Relaxed structures from a DFT study of an O vacancy near the interface of Hf0.5Zr0.5O2/SiO2 on Si(001)

They can include metastable forms and reference structures, such as a clean host or a free molecule. Learned potentials proposed many of the starting structures, and made any amorphous part.

A periodic cell (H4Hf17O129Si122Zr16, charge +2), relaxed in r2SCAN:
288
Lattice="10.8885 0 0 0 10.8885 0 1.0861 -0.355 38.0228" pbc="T T T"
O 2.855 2.753 0.181
O 8.315 8.135 0.239
Si 9.451 9.296 0.219
Si 4.036 3.877 0.253
Si 2.01 7.049 0.317
Si 1.59 1.751 0.388
Si 4.112 9.399 0.381
Si 7.531 1.834 0.533
Si 7.203 6.98 0.482
Si 9.207 3.613 0.577
Si 0.251 8.166 1.518
Si 2.837 0.066 1.599
Si 5.686 2.803 1.647
Si 8.484 0.048 1.707
Si 3.03 5.482 1.714
Si 5.635 8.216 1.739
Si 8.326 5.399 1.799
Si 0.104 2.783 1.853
Si 4.28 1.395 2.952
Si 9.799 6.818 2.974
Si 1.534 9.547 2.974
Si 7.04 9.593 3.027
Si 6.935 4.122 3.149
Si 1.57 4.173 3.052
Si 4.342 6.825 3.112
Si 9.786 1.314 3.184
Si 5.637 0.049 4.383
Si 2.939 2.753 4.377
Si 0.22 5.507 4.439
Si 2.914 8.211 4.389
Si 8.412 8.185 4.367
Si 0.263 -0.038 4.489
Si 8.354 2.726 4.451
Si 5.647 5.485 4.532
Si 1.611 1.387 5.779
Si 6.987 1.378 5.781
Si 4.26 4.097 5.797
Si 9.741 4.112 5.772
Si 1.574 6.859 5.777
Si 7.062 6.853 5.793
Si 9.743 9.514 5.79
Si 4.292 9.564 5.755
Si 8.369 0.01 7.127
Si 0.221 2.744 7.143
Si 2.917 5.485 7.147
Si 5.668 8.208 7.146
Si 2.957 0.035 7.169
Si 5.643 2.746 7.153
Si 8.396 5.467 7.173
Si 0.21 8.174 7.174
Si 4.318 1.395 8.53
Si 9.722 1.377 8.481
Si 1.568 4.128 8.5
Si 7.006 4.099 8.505
Si 4.303 6.825 8.495
Si 9.747 6.824 8.542
Si 1.577 9.544 8.502
Si 7.032 9.559 8.511
Si 5.698 0.04 9.89
Si 11.062 -0.007 9.85
Si 8.354 2.721 9.877
Si 2.959 2.797 9.863
Si 5.654 5.461 9.885
Si 11.102 5.458 9.905
Si 2.957 8.195 9.875
Si 8.371 8.189 9.902
Si 1.568 1.389 11.092
Si 9.691 4.099 11.213
Si 1.591 6.835 11.23
Si 6.995 6.828 11.244
Si 4.362 9.544 11.211
Si 7.031 1.371 11.305
Si 4.324 4.118 11.292
Si 9.71 9.55 11.283
Si 2.971 0.095 12.441
Si 11.068 2.667 12.474
Si 2.969 5.53 12.633
Si 8.343 5.467 12.62
Si 11.113 8.183 12.608
Si 8.333 -0.028 12.727
Si 5.684 2.743 12.693
Si 5.687 8.196 12.667
Si 1.535 4.061 13.736
Si 1.674 9.61 13.771
Si 4.288 1.322 13.959
Si 9.79 1.33 13.952
Si 9.742 6.824 13.959
Si 7.016 4.127 14.068
Si 4.252 6.937 14.069
Si 7.007 9.496 14.185
Si 2.631 2.538 15.109
Si 10.952 5.198 15.123
Si 0.564 0.188 15.215
Si 8.735 2.966 15.251
Si 3.282 8.789 15.272
Si 5.107 10.423 15.287
Si 5.844 5.78 15.365
Si 8.255 7.858 15.506
O 1.568 1.405 15.612
O 9.857 4.089 15.687
O 7.067 6.777 15.768
H 0.864 5.83 16.191
O 3.064 3.347 16.434
O 8.194 2.183 16.564
O 11.216 10.249 16.598
H 5.395 -0.028 16.68
O 2.493 8.658 16.718
O 5.086 5.455 16.756
O 8.927 8.118 16.97
Si 1.295 9.368 17.597
O 6.497 3.613 17.841
Si 2.593 3.393 17.997
O 10.033 5.926 17.973
Si 7.855 2.752 18.06
O 1.07 3.995 18.073
Si 5.317 4.678 18.161
Si 9.791 7.511 18.232
O 11.233 8.246 18.25
O 9.234 3.496 18.517
O 2.672 1.902 18.579
O 3.836 4.217 18.66
Si 10.51 4.521 18.669
O 1.988 10.274 18.727
O 7.391 1.577 19.03
O 5.953 5.599 19.317
Si 2.082 0.777 19.575
O 8.995 7.749 19.638
O 0.577 1.28 19.924
O 6.645 10.118 20.005
O 10.758 4.799 20.223
Si 7.517 0.584 20.299
O 9.121 0.301 20.412
Si 6.401 5.242 20.843
O 2.96 0.608 20.906
Si 10.377 1.052 21.077
O 7.854 4.593 21.079
Si 9.218 8.039 21.234
Hf 6.005 8.85 21.361
O 5.314 4.191 21.469
O 6.392 6.722 21.521
O 10.425 8.986 21.514
O 7.097 1.232 21.703
O 3.285 5.777 21.698
O 10.034 2.445 21.901
Zr 9.748 4.504 21.855
O 4.153 8.262 21.92
O 9.359 6.644 22.102
O 7.89 8.642 22.058
O 2.889 3.157 22.198
Si 3.919 4.386 22.234
O 1.561 7.691 22.186
O 10.995 0.297 22.373
Si 3.034 7.199 22.411
O 5.39 10.323 22.623
Hf 3.183 1.065 22.83
Zr 0.693 9.239 23.139
O 11.334 4.821 23.177
O 2.577 9.992 23.312
Zr 7.615 6.688 23.381
Hf 6.595 0.877 23.6
O 4.921 1.981 23.64
O 1.606 1.83 23.76
O 6.488 5.053 23.839
O 3.86 4.62 23.89
Hf 10.445 1.562 23.986
O 8.425 1.996 24.039
O 8.885 4.897 23.958
O 3.357 7.219 24.086
O 5.892 7.652 24.08
Hf 1.873 3.84 24.215
Zr 4.436 9.224 24.176
O 11.499 7.842 24.717
Zr 10.455 6.033 24.799
O 8.759 7.484 24.849
O 10.639 10.645 24.792
O 6.262 10.165 24.936
Hf 5.056 5.953 25.015
O 3.723 0.348 25.113
Zr 7.532 3.641 25.057
O 11.007 3.099 25.296
O 1.418 5.482 25.521
O 6.601 1.69 25.606
Zr 4.564 2.23 25.824
O 5.608 4.052 25.948
O 2.715 3.03 25.959
Hf 2.169 7.327 26.065
O 3.724 8.774 26.094
O 6.73 6.283 26.351
O 3.794 6.05 26.56
O 8.639 9.745 26.605
O 9.796 5.993 26.674
Hf 10.54 10.449 26.836
Zr 6.83 10.632 26.825
O 1.469 0.796 26.926
Hf 8.318 7.585 26.856
O 1.273 9.121 26.936
O 8.01 3.749 26.967
Zr 3.032 10.48 26.973
O 9.942 1.477 27.099
Hf 0.926 2.732 27.194
O 4.732 0.856 27.418
O 6.526 8.782 27.641
Zr 6.51 4.925 27.93
O 1.917 6.876 28.111
O 9.962 7.903 28.146
O 7.297 1.128 28.258
O 10.397 3.911 28.262
O 4.924 3.609 28.431
O 2.234 3.753 28.412
Hf 8.882 2.499 28.455
Zr 3.36 5.456 28.538
O 8.017 6.181 28.609
Hf 9.943 5.831 28.845
O 5.216 6.381 28.918
O 10.614 10.33 28.929
O 2.753 9.721 28.971
Zr 11.71 8.501 29.053
Zr 5.628 1.883 29.279
O 0.894 1.862 29.456
O 7.314 3.482 29.483
Hf 5.774 8.303 29.464
O 5.416 10.438 29.731
O 3.737 1.504 29.973
O 11.098 6.878 30.21
Hf 2.327 2.943 30.298
O 9.248 1.859 30.352
O 3.003 5.062 30.456
O 7.369 8.185 30.483
Hf 3.624 10.361 30.589
Zr 10.868 0.471 30.666
O 9.566 4.708 30.795
O 4.383 8.436 30.975
O 11.73 9.312 30.997
O 5.878 2.484 31.333
Zr 7.998 3.285 31.489
O 1.968 0.854 31.69
O 1.055 3.819 31.742
Si 7.691 8.402 32.046
Si 10.627 4.8 32.068
O 3.499 3.291 32.174
O 7.064 4.963 32.162
Hf 11.127 7.773 32.178
O 2.323 7.152 32.342
O 9.14 7.803 32.327
O 9.9 0.108 32.413
O 7.479 9.961 32.404
Zr 2.598 5.124 32.528
Si 4.861 2.546 32.591
O 7.847 1.742 32.751
O 3.187 9.818 32.785
O 6.466 7.609 32.875
Si 8.417 0.261 33.018
O 4.295 1.069 33.005
Hf 3.997 7.942 33.007
Si 2.759 0.466 33.073
O 9.801 3.725 33.136
O 4.706 5.931 33.074
Si 6.363 5.954 33.188
O 5.443 3.307 33.922
O 11.205 8.606 34.001
O 1.943 0.787 34.401
O 2.245 5.235 34.487
O 8.249 0.074 34.646
O 7.166 5.832 34.612
Si 9.99 3.487 34.766
O 3.338 7.619 34.885
O 11.5 2.897 35.162
O 8.8 2.547 35.316
O 3.482 2.573 35.434
Si 5.112 2.811 35.441
O 9.643 4.937 35.408
O 9.216 7.486 35.367
Si 10.722 8.136 35.444
Si 1.949 1.98 35.501
Si 2.361 6.476 35.512
Si 7.823 1.283 35.617
O 6.205 1.601 35.64
Si 8.468 6.062 35.557
O 11.78 7.017 35.956
O 5.432 3.834 36.691
O 10.755 9.273 36.659
O 1.862 1.296 36.986
O 2.876 5.884 36.959
O 8.178 0.829 37.132
O 7.851 5.999 37.075
H 5.851 9.618 37.2
H 10.807 3.701 37.291
O 4.119 7.902 37.952

A periodic cell (H4Hf17O129Si122Zr16, charge +2), relaxed in r2SCAN:
288
Lattice="10.8885 0 0 0 10.8885 0 1.0861 -0.355 38.0228" pbc="T T T"
O 2.854 2.704 0.057
O 8.304 8.095 0.137
Si 4.011 3.848 0.287
Si 1.957 7.024 0.337
Si 9.414 9.284 0.27
Si 1.589 1.722 0.407
Si 4.067 9.339 0.361
Si 7.512 1.818 0.544
Si 7.217 6.936 0.499
Si 9.179 3.591 0.58
Si 0.22 8.152 1.516
Si 2.819 0.022 1.577
Si 5.663 2.775 1.629
Si 8.444 0.027 1.708
Si 2.992 5.456 1.696
Si 5.613 8.171 1.695
Si 0.097 2.765 1.827
Si 8.317 5.375 1.813
Si 4.258 1.363 2.947
Si 9.782 6.8 2.995
Si 1.517 9.525 2.979
Si 7 9.559 3.022
Si 6.914 4.093 3.149
Si 1.543 4.152 3.062
Si 4.324 6.795 3.099
Si 9.771 1.296 3.172
Si 5.612 0.02 4.368
Si 2.92 2.729 4.355
Si 8.34 2.702 4.431
Si 0.208 5.492 4.436
Si 2.902 8.185 4.367
Si 8.386 8.169 4.353
Si 5.628 5.463 4.515
Si 0.244 10.837 4.473
Si 1.596 1.37 5.774
Si 6.971 1.355 5.769
Si 4.241 4.074 5.787
Si 9.722 4.092 5.766
Si 1.565 6.845 5.776
Si 7.043 6.835 5.788
Si 4.271 9.539 5.752
Si 9.722 9.499 5.78
Si 8.354 -0.003 7.106
Si 0.208 2.73 7.122
Si 5.63 2.728 7.127
Si 2.906 5.469 7.127
Si 5.654 8.192 7.128
Si 2.942 0.018 7.15
Si 8.383 5.453 7.153
Si 11.086 8.162 7.151
Si 4.308 1.38 8.517
Si 9.711 1.363 8.469
Si 1.556 4.116 8.488
Si 6.993 4.083 8.49
Si 4.29 6.809 8.486
Si 9.737 6.811 8.53
Si 1.562 9.531 8.492
Si 7.021 9.547 8.5
Si 11.052 -0.016 9.826
Si 8.346 2.712 9.847
Si 2.952 2.787 9.836
Si 5.691 0.03 9.866
Si 5.646 5.449 9.858
Si 11.095 5.449 9.882
Si 2.947 8.183 9.85
Si 8.365 8.182 9.877
Si 1.559 1.383 11.075
Si 9.683 4.089 11.197
Si 1.583 6.827 11.219
Si 6.988 6.819 11.224
Si 4.35 9.539 11.196
Si 7.028 1.365 11.286
Si 4.317 4.11 11.273
Si 9.705 9.544 11.269
Si 2.965 0.089 12.405
Si 11.062 2.663 12.44
Si 2.967 5.523 12.607
Si 8.341 5.468 12.581
Si 5.681 8.189 12.632
Si 11.112 8.184 12.584
Si 8.334 -0.027 12.703
Si 5.683 2.737 12.661
Si 1.534 4.048 13.717
Si 1.67 9.617 13.763
Si 4.285 1.317 13.929
Si 9.789 1.336 13.945
Si 9.736 6.824 13.939
Si 7.019 4.128 14.042
Si 4.258 6.926 14.053
Si 7.004 9.493 14.158
Si 2.638 2.526 15.067
Si 10.945 5.194 15.078
Si 0.57 0.204 15.182
Si 8.741 2.986 15.209
Si 3.288 8.781 15.23
Si 5.099 10.41 15.246
Si 5.862 5.783 15.315
Si 8.245 7.862 15.464
O 1.581 1.41 15.639
O 9.857 4.1 15.718
O 7.07 6.778 15.792
H 0.851 5.825 16.158
O 3.093 3.341 16.41
H 5.37 -0.044 16.649
O 8.195 2.223 16.559
O 11.219 10.278 16.599
O 5.123 5.433 16.736
O 2.507 8.665 16.711
O 8.916 8.126 16.965
Si 1.305 9.38 17.548
Si 2.622 3.405 17.947
Si 7.885 2.765 18.041
O 6.508 3.608 17.958
O 10.044 5.947 18.003
O 1.095 3.997 18.078
Si 5.324 4.691 18.137
Si 9.802 7.54 18.191
O 11.239 8.277 18.259
O 2.703 1.926 18.586
O 9.253 3.507 18.563
Si 10.535 4.529 18.622
O 3.844 4.234 18.659
O 1.99 10.27 18.73
O 7.478 1.572 19.038
O 5.932 5.632 19.324
Si 2.09 0.785 19.519
O 9.031 7.766 19.651
O 0.588 1.302 19.908
O 6.668 10.142 20.034
O 10.788 4.799 20.208
Si 7.549 0.608 20.304
O 9.138 0.283 20.503
Si 6.389 5.253 20.822
O 2.949 0.631 20.894
Si 10.416 1.062 21.067
O 7.853 4.647 21.138
Si 9.236 8.042 21.23
Hf 6.022 8.846 21.329
O 5.322 4.196 21.484
O 6.355 6.72 21.55
O 10.403 9.016 21.6
O 7.102 1.257 21.717
O 3.291 5.806 21.722
Zr 9.778 4.528 21.794
O 10.058 2.45 21.918
O 4.173 8.294 22.005
O 9.398 6.655 22.132
O 7.883 8.61 22.059
O 2.883 3.187 22.213
Si 3.926 4.406 22.229
O 1.577 7.727 22.214
O 11.087 0.336 22.37
Si 3.044 7.222 22.439
O 5.45 10.306 22.645
Hf 3.172 1.091 22.779
Zr 0.715 9.277 23.15
O 11.332 4.824 23.205
Zr 7.617 6.667 23.346
O 2.615 10.033 23.354
Hf 6.614 0.885 23.594
O 4.924 1.963 23.665
O 1.634 1.86 23.794
Hf 10.468 1.615 23.939
O 3.874 4.628 23.898
O 6.492 5.04 23.87
O 8.89 4.908 24.005
O 8.436 2.031 24.058
O 3.35 7.222 24.125
O 5.901 7.634 24.126
Hf 1.893 3.862 24.221
Zr 4.473 9.229 24.18
O 11.502 7.872 24.741
O 10.629 -0.176 24.807
Zr 10.453 6.058 24.795
O 8.739 7.484 24.855
Hf 5.056 5.956 25.023
O 6.289 10.174 24.977
Zr 7.561 3.66 25.059
O 3.754 0.355 25.202
O 11.015 3.102 25.326
O 1.414 5.5 25.543
O 6.631 1.703 25.644
Zr 4.59 2.222 25.832
O 2.743 3.046 25.98
O 5.642 4.063 25.982
Hf 2.165 7.345 26.059
O 3.722 8.775 26.122
O 6.722 6.298 26.382
O 3.795 6.05 26.592
O 8.682 9.759 26.628
O 9.805 6.042 26.699
Zr 6.877 -0.232 26.846
Hf 8.325 7.594 26.847
Hf 10.568 10.504 26.826
O 1.493 0.819 26.94
O 8.036 3.745 27.031
O 1.262 9.142 26.963
Zr 3.059 10.483 26.993
O 9.971 1.53 27.206
Hf 0.964 2.759 27.188
O 4.814 0.835 27.461
O 6.557 8.807 27.684
Zr 6.475 4.949 27.917
O 1.894 6.901 28.149
O 9.951 7.929 28.208
O 10.446 3.985 28.325
O 7.414 1.11 28.366
O 4.947 3.559 28.43
O 2.266 3.804 28.408
Hf 8.913 2.628 28.462
Zr 3.34 5.517 28.559
O 8.002 6.165 28.616
Hf 9.929 5.907 28.903
O 5.214 6.376 28.925
O 2.747 9.731 29.005
O 10.632 10.372 28.963
Zr 11.709 8.525 29.062
Zr 5.645 1.841 29.26
O 0.968 1.879 29.437
Hf 5.771 8.292 29.488
O 7.288 3.407 29.554
O 5.445 10.405 29.797
O 3.751 1.446 29.952
Hf 2.441 2.939 30.244
O 11.071 6.962 30.313
O 3.137 4.998 30.501
O 7.313 8.062 30.553
Hf 3.644 10.331 30.625
Zr 10.992 0.467 30.677
O 9.668 2.378 30.658
O 9.411 4.83 30.797
O 4.319 8.386 30.975
O 0.898 9.4 31.02
O 5.672 2.623 31.323
Si 10.333 3.694 31.473
O 1.022 3.9 31.547
Zr 7.648 3.402 31.567
O 1.961 0.867 31.701
Si 7.623 8.347 32.109
O 9.766 0.074 32.224
O 6.902 5.096 32.174
Hf 11.079 7.994 32.208
O 3.333 3.172 32.283
O 2.145 7.085 32.364
O 9.095 7.786 32.374
O 7.386 9.911 32.395
O 7.667 1.661 32.51
Zr 2.654 5.079 32.57
Si 4.756 2.509 32.656
O 3.093 9.789 32.78
Si 8.311 0.247 32.93
O 4.293 0.977 32.967
O 9.774 3.487 33.004
O 6.349 7.636 32.96
Hf 3.853 7.936 33.043
Si 2.727 0.45 33.1
O 4.588 5.914 33.132
Si 6.247 6.006 33.304
O 5.401 3.292 33.921
O 11.113 8.731 34.027
O 1.901 0.763 34.4
O 2.098 5.244 34.435
O 8.237 0.153 34.549
Si 9.962 3.453 34.687
O 7.085 5.825 34.661
O 3.203 7.592 34.857
O 11.463 2.865 35.068
O 9.624 4.974 35.115
O 8.703 2.6 35.208
O 3.44 2.567 35.346
O 9.129 7.514 35.298
Si 1.912 1.964 35.521
Si 5.074 2.8 35.489
Si 8.459 6.055 35.547
Si 2.225 6.453 35.539
Si 10.614 8.2 35.479
Si 7.795 1.301 35.61
O 6.169 1.579 35.588
O 11.639 7.008 35.86
O 5.407 3.837 36.682
O 10.704 9.301 36.675
O 2.753 5.866 36.941
O 1.834 1.287 36.972
O 8.212 0.847 37.076
O 7.951 5.884 37.061
H 10.686 3.668 37.246
H 5.794 9.558 37.165
O 4.079 7.843 37.872

A periodic cell (H4Hf17O129Si122Zr16, charge +1, net moment 1 μB), relaxed in r2SCAN:
288
Lattice="10.8885 0 0 0 10.8885 0 1.0861 -0.355 38.0228" pbc="T T T"
O 2.846 2.719 0.08
O 8.304 8.109 0.164
Si 4.003 3.865 0.283
Si 1.969 7.029 0.338
Si 9.424 9.29 0.253
Si 1.577 1.734 0.387
Si 4.076 9.354 0.369
Si 7.506 1.825 0.512
Si 7.229 6.933 0.494
Si 9.178 3.599 0.566
Si 0.225 8.158 1.509
Si 2.814 0.037 1.571
Si 5.664 2.785 1.617
Si 8.445 0.038 1.686
Si 2.995 5.464 1.707
Si 5.62 8.172 1.692
Si 0.091 2.771 1.82
Si 8.325 5.378 1.816
Si 4.26 1.373 2.939
Si 9.789 6.806 2.993
Si 1.518 9.532 2.973
Si 7.007 9.567 3.011
Si 6.915 4.096 3.144
Si 1.54 4.155 3.059
Si 4.328 6.804 3.102
Si 9.764 1.303 3.163
Si 8.39 8.176 4.348
Si 5.614 0.026 4.359
Si 2.921 2.736 4.352
Si 8.339 2.706 4.429
Si 0.21 5.496 4.436
Si 2.903 8.194 4.366
Si 5.632 5.468 4.513
Si 0.242 10.844 4.465
Si 4.274 9.548 5.749
Si 1.595 1.375 5.769
Si 6.97 1.359 5.767
Si 4.242 4.081 5.785
Si 9.722 4.097 5.765
Si 7.047 6.841 5.786
Si 1.567 6.85 5.775
Si 9.724 9.506 5.778
Si 2.942 0.025 7.148
Si 8.354 0.001 7.106
Si 0.209 2.735 7.121
Si 5.63 2.733 7.126
Si 2.908 5.475 7.127
Si 5.655 8.198 7.126
Si 8.383 5.459 7.153
Si 11.087 8.168 7.151
Si 4.307 1.387 8.518
Si 9.712 1.368 8.469
Si 1.557 4.121 8.489
Si 6.993 4.089 8.491
Si 4.292 6.815 8.486
Si 9.738 6.816 8.531
Si 1.563 9.536 8.492
Si 7.022 9.551 8.501
Si 11.053 -0.011 9.828
Si 8.347 2.718 9.849
Si 2.952 2.792 9.839
Si 5.69 0.035 9.867
Si 5.647 5.454 9.86
Si 11.095 5.453 9.884
Si 2.948 8.188 9.852
Si 8.365 8.185 9.881
Si 1.558 1.388 11.08
Si 9.684 4.093 11.202
Si 1.584 6.832 11.221
Si 6.988 6.821 11.229
Si 4.349 9.546 11.199
Si 7.028 1.37 11.289
Si 4.317 4.116 11.277
Si 9.706 9.548 11.272
Si 2.963 0.093 12.412
Si 11.063 2.667 12.448
Si 2.967 5.529 12.612
Si 8.339 5.468 12.588
Si 5.681 8.196 12.635
Si 11.113 8.188 12.588
Si 8.334 -0.022 12.705
Si 5.683 2.743 12.665
Si 1.536 4.054 13.726
Si 1.668 9.62 13.771
Si 4.284 1.323 13.934
Si 9.736 6.826 13.941
Si 9.788 1.339 13.952
Si 7.017 4.129 14.054
Si 4.257 6.936 14.057
Si 7.007 9.496 14.162
Si 2.64 2.532 15.079
Si 10.943 5.197 15.084
Si 0.568 0.206 15.192
Si 8.737 2.982 15.225
Si 3.288 8.792 15.242
Si 5.102 10.417 15.249
Si 5.858 5.79 15.322
Si 8.25 7.864 15.472
O 1.579 1.414 15.634
O 9.854 4.102 15.715
O 7.072 6.782 15.791
H 0.848 5.831 16.162
O 3.091 3.333 16.425
H 5.376 -0.033 16.65
O 8.204 2.213 16.574
O 11.224 10.288 16.611
O 5.107 5.451 16.735
O 2.514 8.687 16.723
O 8.927 8.13 16.963
Si 1.312 9.398 17.571
O 6.506 3.623 17.912
Si 2.619 3.406 17.968
O 10.053 5.956 18.005
Si 7.878 2.776 18.053
O 1.092 4.002 18.081
Si 5.324 4.702 18.135
Si 9.807 7.548 18.202
O 11.245 8.286 18.262
O 2.701 1.934 18.615
O 9.248 3.522 18.558
Si 10.534 4.538 18.639
O 3.845 4.243 18.659
O 1.995 10.287 18.749
O 7.444 1.61 19.066
O 5.946 5.638 19.311
Si 2.096 0.794 19.566
O 9.029 7.781 19.647
O 0.591 1.306 19.937
O 6.65 10.166 20.044
O 10.788 4.804 20.217
Si 7.534 0.629 20.328
O 9.129 0.306 20.479
Si 6.392 5.279 20.821
O 2.956 0.638 20.932
Si 10.399 1.073 21.084
O 7.853 4.661 21.124
Si 9.238 8.061 21.231
Hf 6.015 8.882 21.363
O 5.313 4.227 21.47
O 6.363 6.753 21.525
O 10.415 9.027 21.58
O 7.105 1.259 21.747
O 3.281 5.826 21.698
Zr 9.773 4.535 21.813
O 10.041 2.462 21.925
O 4.164 8.314 21.978
O 9.395 6.67 22.122
O 7.892 8.639 22.061
O 2.893 3.196 22.218
Si 3.918 4.431 22.222
O 1.575 7.752 22.204
O 11.04 0.337 22.389
Si 3.041 7.241 22.425
O 5.401 10.353 22.659
Hf 3.214 1.113 22.829
O 11.333 4.816 23.207
Zr 0.711 9.291 23.157
Zr 7.618 6.694 23.345
O 2.608 10.051 23.39
Hf 6.582 0.907 23.635
O 4.932 2.006 23.697
O 1.628 1.857 23.784
O 6.489 5.076 23.832
O 3.858 4.676 23.879
Hf 10.461 1.617 23.966
O 8.886 4.909 23.984
O 8.422 2.039 24.074
O 3.347 7.246 24.109
O 5.896 7.663 24.099
Hf 1.909 3.852 24.23
Zr 4.461 9.253 24.203
O 11.494 7.868 24.727
O 10.631 -0.177 24.818
Zr 10.452 6.05 24.794
O 8.741 7.479 24.853
Zr 7.548 3.673 25.035
Hf 5.048 5.978 25.002
O 6.301 10.163 24.971
O 3.786 0.375 25.253
O 11.024 3.098 25.335
O 1.416 5.5 25.535
O 6.619 1.691 25.69
O 5.642 4.087 25.91
O 2.75 3.039 25.969
Hf 2.157 7.342 26.046
Zr 4.622 2.245 26.05
O 3.724 8.754 26.123
O 6.718 6.275 26.355
O 3.791 6.039 26.585
O 8.684 9.73 26.625
O 9.803 6.018 26.687
Hf 10.56 10.485 26.843
O 1.504 0.797 26.946
Hf 8.313 7.577 26.854
Zr 6.867 10.621 26.856
O 8.034 3.723 27.007
O 1.252 9.121 26.963
Zr 3.055 10.445 27.017
O 9.98 1.516 27.203
Hf 0.973 2.731 27.202
O 4.863 0.669 27.519
O 6.56 8.758 27.685
Zr 6.449 4.888 27.864
O 1.866 6.894 28.123
O 5.02 3.256 28.156
O 9.913 7.901 28.217
O 10.458 3.956 28.313
O 7.462 1.046 28.38
O 2.319 3.752 28.399
Hf 8.907 2.598 28.464
Zr 3.269 5.53 28.562
O 7.966 6.123 28.578
Hf 9.904 5.872 28.883
O 5.197 6.275 28.92
O 2.754 9.671 29.016
O 10.619 10.345 28.966
Zr 11.678 8.5 29.087
Zr 5.686 1.711 29.312
O 0.989 1.825 29.437
O 7.236 3.376 29.521
Hf 5.794 8.208 29.496
O 5.494 10.366 29.832
O 3.771 1.392 29.964
Hf 2.451 2.894 30.264
O 11.088 6.881 30.258
O 3.09 4.981 30.479
O 9.62 2.34 30.594
O 7.338 7.989 30.554
Hf 3.67 10.27 30.634
Zr 11.016 0.41 30.705
O 9.351 4.787 30.744
O 4.38 8.346 30.963
O 11.74 9.324 31.033
O 5.579 2.753 31.308
Si 10.272 3.647 31.418
Zr 7.584 3.429 31.538
O 0.959 3.78 31.464
O 1.995 0.809 31.697
Si 7.663 8.32 32.103
O 6.938 5.133 32.192
Hf 11.105 7.802 32.239
O 9.792 0.18 32.272
O 3.22 3.232 32.32
O 2.281 7.202 32.311
O 7.458 9.9 32.317
O 7.587 1.65 32.424
O 9.112 7.729 32.386
Zr 2.353 5.161 32.508
Si 4.673 2.639 32.659
O 3.241 9.819 32.78
Si 8.295 0.276 32.889
O 4.308 1.086 32.998
O 9.73 3.458 32.962
O 6.407 7.66 32.996
Si 2.791 0.456 33.098
Hf 3.945 7.909 33.087
O 4.63 5.956 33.185
Si 6.259 6.022 33.33
O 5.378 3.374 33.926
O 11.154 8.655 34.024
O 1.938 0.751 34.395
O 8.161 0.18 34.508
O 2.131 5.267 34.454
Si 9.955 3.443 34.636
O 7.107 5.822 34.686
O 3.215 7.632 34.897
O 11.452 2.849 35.03
O 9.643 4.958 35.1
O 8.697 2.604 35.189
O 9.16 7.499 35.33
O 3.427 2.599 35.367
Si 1.912 1.968 35.491
Si 5.055 2.856 35.474
Si 8.487 6.04 35.542
Si 2.262 6.466 35.548
Si 10.655 8.169 35.48
Si 7.763 1.325 35.582
O 6.147 1.635 35.59
O 11.677 7.003 35.943
O 5.388 3.871 36.694
O 10.713 9.298 36.667
O 8.191 0.861 37.05
O 1.823 1.308 36.96
O 2.798 5.865 36.953
O 7.994 5.86 37.07
H 10.703 3.686 37.242
H 5.805 9.573 37.176
O 4.087 7.858 37.897
